Relaxed surfaces of KTa2Se4 (Pm)

Miller indices refer to the conventional cell with roughly a = 6.2 Å, b = 3.5 Å, c = 8.1 Å, beta = 90.1°. A slab's termination, or an adsorbate's site, needn't be the most stable one. Unless it was free, the lattice is the bulk crystal's, which may come from another functional.

A (001) slab (4 K, 16 Se and 8 Ta atoms), relaxed in PBEsol with the first 10 atoms held:
28
Lattice="6.9308 0 0 3.4654 6.1584 0 0 0 31.9011" pbc="T T F"
Se 5.198 5.604 13.338
Se 8.664 5.604 13.338
Se 3.465 2.588 13.78
Se 6.931 2.588 13.78
K 3.465 0.053 15.951
K 6.931 0.053 15.951
Se 1.733 1.581 18.292
Se 5.198 1.581 18.292
Se 3.465 4.682 18.735
Se 6.931 4.682 18.735
K 6.931 0.02 8.082
Se 1.755 1.549 10.117
Se 5.176 1.549 10.117
Se 6.931 4.65 10.531
Se 3.465 4.629 10.594
Ta 3.465 0.794 11.9
Ta 6.931 0.823 11.891
Ta 5.225 3.295 12.004
Ta 8.637 3.295 12.004
Ta 3.465 0.834 20.067
Ta 6.931 0.851 20.066
Ta 5.21 3.336 20.176
Ta 8.652 3.336 20.176
Se 5.17 5.641 21.51
Se 8.691 5.641 21.51
Se 3.465 2.625 21.949
Se 6.931 2.618 21.967
K 3.465 0.123 23.875

A (001) slab (2 K, 8 Se and 4 Ta atoms), relaxed in PBEsol with the first 5 atoms held:
14
Lattice="3.4654 0 0 0 6.1584 0 0 0 29.5592" pbc="T T F"
K 0 6.144 13.609
Se 1.733 4.616 15.951
Se 0 1.514 16.393
Ta 0 5.349 17.724
Ta 1.733 2.863 17.831
Se 1.733 4.808 7.777
Se 0 1.677 8.113
Ta 0 5.555 9.507
Ta 1.733 2.961 9.56
Se 1.733 0.701 10.995
Se 0 3.72 11.322
Se 1.733 0.559 19.151
Se 0 3.569 19.63
K 0 6.083 21.559

A (10-1) slab (6 K, 24 Se and 12 Ta atoms), relaxed in PBEsol with the first 14 atoms held:
42
Lattice="6.9308 0 0 0 10.2088 0 0 0 28.5214" pbc="T T F"
Ta 0 0.015 12.709
Ta 3.465 0.015 12.709
Se 1.733 8.252 12.935
Se 5.198 8.252 12.935
Se 1.733 1.874 13.185
Se 5.198 1.874 13.185
Se 0 6.09 15.085
Se 3.465 6.09 15.085
Se 0 9.896 15.367
Se 3.465 9.896 15.367
Ta 1.733 7.937 15.585
Ta 5.198 7.937 15.585
K 0 2.833 15.812
K 3.465 2.833 15.812
Se 1.74 1.701 7.961
Se 5.191 1.701 7.961
Se 1.728 5.245 8.062
Se 5.203 5.246 8.063
Ta 0 3.468 8.625
Ta 3.465 3.458 8.68
Se 3.467 9.806 10.177
Se 0 10.123 10.232
K 0.001 6.896 10.385
K 3.464 6.781 10.491
Ta 2.015 1.666 10.63
Ta 4.916 1.667 10.629
Se 0 3.468 11.017
Se 3.465 3.761 11.124
Se 1.742 4.397 17.577
Se 5.193 4.715 17.559
Ta 0.242 6.505 17.755
Ta 3.227 6.512 17.756
Se 5.216 8.287 18.045
Se 1.717 8.601 18.057
K 3.686 0.828 18.709
Ta 1.744 4.924 19.952
Ta 5.161 4.89 19.964
Se 3.451 6.757 20.448
Se 6.923 6.694 20.469
K 0.151 9.917 20.649
Se 6.905 3.176 20.688
Se 3.454 3.242 20.86

A (110) slab (4 K, 16 Se and 8 Ta atoms), relaxed in PBEsol with the first 10 atoms held:
28
Lattice="7.0665 0 0 -0.033 8.1706 0 0 0 26.6343" pbc="T T F"
Ta 4.661 4.11 11.668
Ta 1.646 4.216 11.959
K 5.321 8.165 12.048
Se 3.173 2.334 12.814
Se 6.687 2.776 12.804
Se 5 5.548 13.85
Se 1.412 5.99 13.82
Ta 2.962 4.103 14.688
Ta 7.013 4.209 14.979
K 3.622 8.158 15.068
Se 4.903 5.011 7.432
Se 1.349 5.116 7.646
K 6.997 7.915 8.263
Ta 6.537 4.153 9.108
Ta 3.233 4.203 9.178
Se 4.91 2.283 9.758
Se 1.377 2.522 9.819
Se 3.092 6.062 10.811
Se 6.692 5.72 10.936
Se 5.045 2.589 15.645
Se 1.459 2.226 15.76
Se 3.229 5.701 16.93
Se 6.735 5.971 16.918
Ta 1.361 4.033 17.462
Ta 5.14 4.049 17.549
K 1.223 0.346 18.535
Se 3.255 2.952 18.894
Se 6.791 3.211 19.228

A (10-2) slab (8 K, 32 Se and 16 Ta atoms), relaxed in PBEsol with the first 20 atoms held:
56
Lattice="6.9308 0 0 0 14.749 0 0 0 28.6363" pbc="T T F"
K 0 9.634 12.092
K 3.465 9.634 12.092
Se 0 12.947 12.495
Se 3.465 12.947 12.495
Se 1.733 4.481 12.708
Se 5.198 4.481 12.708
Ta 1.733 14.521 13.583
Ta 5.198 14.521 13.583
Se 0 1.691 14.033
Se 3.465 1.691 14.033
Se 1.733 10.576 14.603
Se 5.198 10.576 14.603
Ta 0 12.51 15.049
Ta 3.465 12.51 15.049
K 0 4.507 15.504
K 3.465 4.507 15.504
Se 0 7.82 15.907
Se 3.465 7.82 15.907
Se 1.733 14.103 16.119
Se 5.198 14.103 16.119
Se 1.723 6.118 7.696
Se 5.207 6.118 7.696
K 3.465 0.71 8.543
Ta 0 7.468 9.017
Ta 3.464 7.513 8.962
Se 0 3.284 9.078
Se 1.736 9.403 9.121
Se 5.194 9.402 9.121
Se 3.465 3.648 9.22
K 6.929 12.16 9.417
Ta 1.46 5.123 10.188
Ta 5.471 5.123 10.188
Se 1.733 0.974 11.156
Se 5.198 0.974 11.156
Se 3.465 6.63 11.182
Se -0.001 6.848 11.403
Ta 0 2.908 11.602
Ta 3.466 2.919 11.603
Ta 1.751 9.387 17.019
Ta 5.167 9.387 17.007
Se 6.922 11.291 17.437
Se 3.479 11.326 17.458
K 3.421 1.637 17.667
Se 1.756 5.278 17.727
Se 5.201 5.622 17.815
Ta 0.29 7.255 18.549
Ta 3.182 7.277 18.544
K 6.904 13.978 18.956
Se 5.202 8.85 19.395
Se 1.723 9.155 19.539
Ta 1.718 5.046 20.148
Se 0.002 3.142 20.249
Ta 5.243 5.019 20.15
Se 3.482 3.208 20.496
Se 3.478 6.625 21.148
Se 0.008 6.646 21.159
